Relaxed surfaces of InLiS2 (Pna21)

Miller indices refer to the conventional cell with roughly a = 6.9 Å, b = 8.1 Å, c = 6.5 Å. A slab's termination, or an adsorbate's site, needn't be the most stable one. Unless it was free, the lattice is the bulk crystal's, which may come from another functional.

A (010) slab (8 In, 8 Li and 16 S atoms), relaxed in r2SCAN:
32
Lattice="6.5278 0 0 0 6.9324 0 0 0 28.553" pbc="T T F"
S 5.736 6.491 7.021
S 2.45 3.954 7.158
Li 3.45 6.169 7.382
In 0.154 4.491 7.721
Li 6.467 0.604 9.062
S 2.423 0.533 9.194
In 3.236 2.872 9.216
S 5.722 2.886 9.294
In 3.259 6.335 11.231
S 5.74 6.35 11.16
S 2.401 4.013 11.257
Li 6.47 4.016 11.331
In 6.515 0.511 13.233
S 2.465 0.524 13.281
Li 3.223 2.842 13.258
S 5.669 2.835 13.293
S 2.465 3.99 15.272
In 6.515 3.977 15.32
Li 3.223 6.308 15.295
S 5.669 6.301 15.261
Li 6.47 0.55 17.223
S 2.401 0.547 17.296
In 3.259 2.869 17.322
S 5.74 2.884 17.393
In 3.236 6.339 19.337
S 5.722 6.352 19.259
S 2.423 3.999 19.359
Li 6.467 4.07 19.491
In 0.154 1.025 20.832
Li 3.45 2.703 21.171
S 2.45 0.488 21.395
S 5.736 3.025 21.532

A (100) slab (8 In, 8 Li and 16 S atoms), relaxed in r2SCAN:
32
Lattice="6.5278 0 0 0 8.0954 0 0 0 25.9286" pbc="T T F"
S 5.826 7.162 6.966
S 5.773 3.045 7.159
Li 3.555 7.129 7.376
In 3.504 3.07 7.839
In 6.437 5.236 8.183
Li 6.438 0.929 8.26
S 2.453 5.164 8.329
S 2.408 0.988 8.384
S 5.674 5.003 10.587
S 5.689 0.984 10.657
Li 3.224 5.068 10.687
In 3.218 0.932 10.757
Li 6.47 3.014 11.746
S 2.395 3.014 11.802
In 6.446 7.013 11.773
S 2.409 7.007 11.866
S 5.673 2.959 14.062
S 5.659 7.062 14.127
In 3.182 2.965 14.155
Li 3.206 7.062 14.182
Li 6.488 1.02 15.242
In 6.482 4.979 15.172
S 2.41 0.955 15.342
S 2.425 5.031 15.271
S 5.672 5.036 17.544
S 5.717 1.116 17.599
In 3.173 1.188 17.745
Li 3.174 4.977 17.668
In 0.24 7.117 18.089
Li 0.292 3.082 18.553
S 2.509 7.093 18.77
S 2.562 3.115 18.963

A (120) slab (12 In, 12 Li and 24 S atoms), relaxed in r2SCAN:
48
Lattice="6.5278 0 0 0 16.0551 0 0 0 22.5549" pbc="T T F"
S 2.553 5.854 6.909
S 2.498 1.916 7.13
S 2.439 9.949 7.067
S 2.513 13.958 7.103
Li 0.168 9.948 7.48
Li 0.172 13.924 7.46
In 0.434 5.995 7.788
In 0.295 1.993 8.017
Li 3.166 7.929 8.036
Li 3.215 3.998 8.227
In 3.153 11.848 8.277
In 3.217 15.918 8.332
S 5.631 7.921 8.418
S 5.688 11.966 8.39
S 5.726 15.938 8.411
S 5.64 4.021 8.522
S 2.369 7.875 10.522
S 2.347 3.908 10.6
In 6.5 11.936 10.705
S 2.439 11.98 10.719
S 2.337 16.021 10.652
In 6.428 7.969 10.782
Li 6.417 15.896 10.797
Li 6.421 3.998 10.932
Li 3.157 9.88 11.623
S 5.703 1.898 11.836
In 3.164 5.908 11.773
Li 3.153 14.037 11.758
In 3.236 1.942 11.85
S 5.601 13.912 11.903
S 5.633 6.003 12.033
S 5.611 9.97 11.955
S 2.376 9.857 14.033
S 2.367 5.957 14.137
S 2.463 13.995 14.144
S 2.425 1.911 14.164
In 6.481 14.015 14.223
In 6.417 2.03 14.278
Li 6.479 9.88 14.328
Li 6.43 5.949 14.519
In 3.559 11.885 14.538
In 3.698 7.883 14.767
Li 3.431 3.93 15.075
Li 3.436 16.009 15.095
S 5.762 11.962 15.425
S 5.703 3.929 15.488
S 5.777 15.975 15.452
S 5.817 8.024 15.646

A (011) slab (12 In, 12 Li and 24 S atoms), relaxed in r2SCAN with the first 20 atoms held:
48
Lattice="6.9324 0 0 0 10.3994 0 0 0 28.9997" pbc="T T F"
S 2.907 0.349 11.667
S 0.559 5.548 11.667
Li 2.871 5.042 12.252
Li 0.595 10.242 12.252
S 6.373 1.888 12.908
S 4.025 7.088 12.908
Li 4.061 1.424 13.527
Li 6.337 6.624 13.527
S 2.893 3.495 14.149
S 0.573 8.695 14.149
In 0.565 2.995 14.808
In 2.901 8.195 14.808
S 6.36 5.098 15.44
S 4.039 10.297 15.44
In 4.031 4.56 16.069
In 6.367 9.759 16.069
S 0.559 1.451 16.748
S 2.907 6.651 16.748
Li 2.871 0.944 17.333
Li 0.595 6.144 17.333
Li 0.019 4.018 7.573
Li 3.447 9.217 7.573
S 4.097 0.988 7.656
S 6.302 6.188 7.656
Li 6.121 0.495 8.722
Li 4.278 5.694 8.722
S 0.618 2.379 9.099
S 2.848 7.578 9.099
In 3.012 1.806 9.636
In 0.454 7.006 9.636
S 4.044 3.967 10.363
S 6.355 9.166 10.363
In 6.377 3.463 11.019
In 4.022 8.663 11.019
S 4.002 3.032 18.046
S 6.397 8.232 18.046
Li 6.363 2.543 18.62
Li 4.035 7.743 18.62
S 0.58 4.593 19.179
S 2.887 9.793 19.179
In 2.911 4.205 20.005
In 0.555 9.404 20.005
In 4.069 0.968 20.593
S 6.461 1.143 20.61
In 6.329 6.167 20.593
S 3.938 6.343 20.61
S 2.901 2.609 21.844
S 0.565 7.809 21.844

A (110) slab (16 In, 16 Li and 32 S atoms), relaxed in r2SCAN:
64
Lattice="6.5278 0 0 0 21.316 0 0 0 25.2951" pbc="T T F"
S 2.357 18.596 6.925
Li 0.069 18.23 7.333
S 5.648 16.065 7.414
Li 3.369 16.588 7.631
S 2.513 1.038 8.236
Li 0.176 0.8 8.517
S 2.459 11.784 8.497
In 3.131 19.924 8.702
Li 0.073 11.682 8.802
S 5.652 20.039 8.873
S 5.774 9.358 9.007
S 2.524 4.832 9.625
In 3.511 9.971 9.572
In 6.382 15.57 9.591
S 2.378 15.622 9.728
In 3.22 2.44 10.031
S 5.743 2.486 10.082
S 5.671 13.22 10.325
In 3.212 13.443 10.298
In 0.292 4.598 10.416
In 6.456 19.192 11.037
S 2.397 19.335 11.037
In 0.065 8.669 11.224
S 2.546 8.567 11.316
Li 3.325 6.246 11.376
Li 3.18 17.063 11.548
S 5.636 16.94 11.564
S 5.736 6.344 11.683
Li 6.477 1.572 12.244
S 2.411 1.791 12.311
S 2.388 12.453 12.432
Li 6.468 12.511 12.497
Li 3.204 20.692 12.799
S 5.652 20.75 12.863
S 5.675 10.097 12.984
Li 3.213 10.316 13.051
S 2.472 5.543 13.612
Li 6.444 16.141 13.747
S 2.372 16.263 13.731
Li 0.061 5.641 13.919
S 5.81 3.32 13.979
In 3.329 3.218 14.072
S 5.661 13.869 14.258
In 3.192 14.012 14.258
In 3.556 7.289 14.879
In 6.475 19.76 14.997
S 2.407 19.983 14.97
S 2.479 9.402 15.213
In 6.484 9.447 15.264
S 5.642 17.581 15.568
In 0.247 1.916 15.723
S 5.788 7.056 15.67
In 3.118 17.633 15.704
S 2.51 2.53 16.288
S 2.388 13.165 16.422
Li 3.337 0.206 16.493
In 6.395 13.28 16.593
S 5.722 0.103 16.798
Li 3.44 11.087 16.778
S 5.777 10.85 17.06
Li 0.105 16.616 17.664
S 2.384 17.138 17.881
Li 3.333 14.973 17.962
S 5.621 14.607 18.37
